Relaxed crystal structures

Co4Ir3 (Immm), relaxed in r2SCAN:
{"group": "Immm", "cell": {"a": 2.655, "b": 3.606, "c": 18.316}, "sites": [["Co", "4i", 0, 0, 0.2854], ["Co", "4i", 0, 0, 0.4276], ["Ir", "2a", 0, 0, 0], ["Ir", "4i", 0, 0, 0.1454]]}

TiIr31 (Pm-3m), no spin, relaxed in r2SCAN:
{"group": "Pm-3m", "cell": {"a": 7.692}, "sites": [["Ti", "1a", 0, 0, 0], ["Ir", "1b", 0.5, 0.5, 0.5], ["Ir", "3c", 0, 0.5, 0.5], ["Ir", "3d", 0.5, 0, 0], ["Ir", "12i", 0, 0.2497, 0.2497], ["Ir", "12j", 0.5, 0.2499, 0.2499]]}
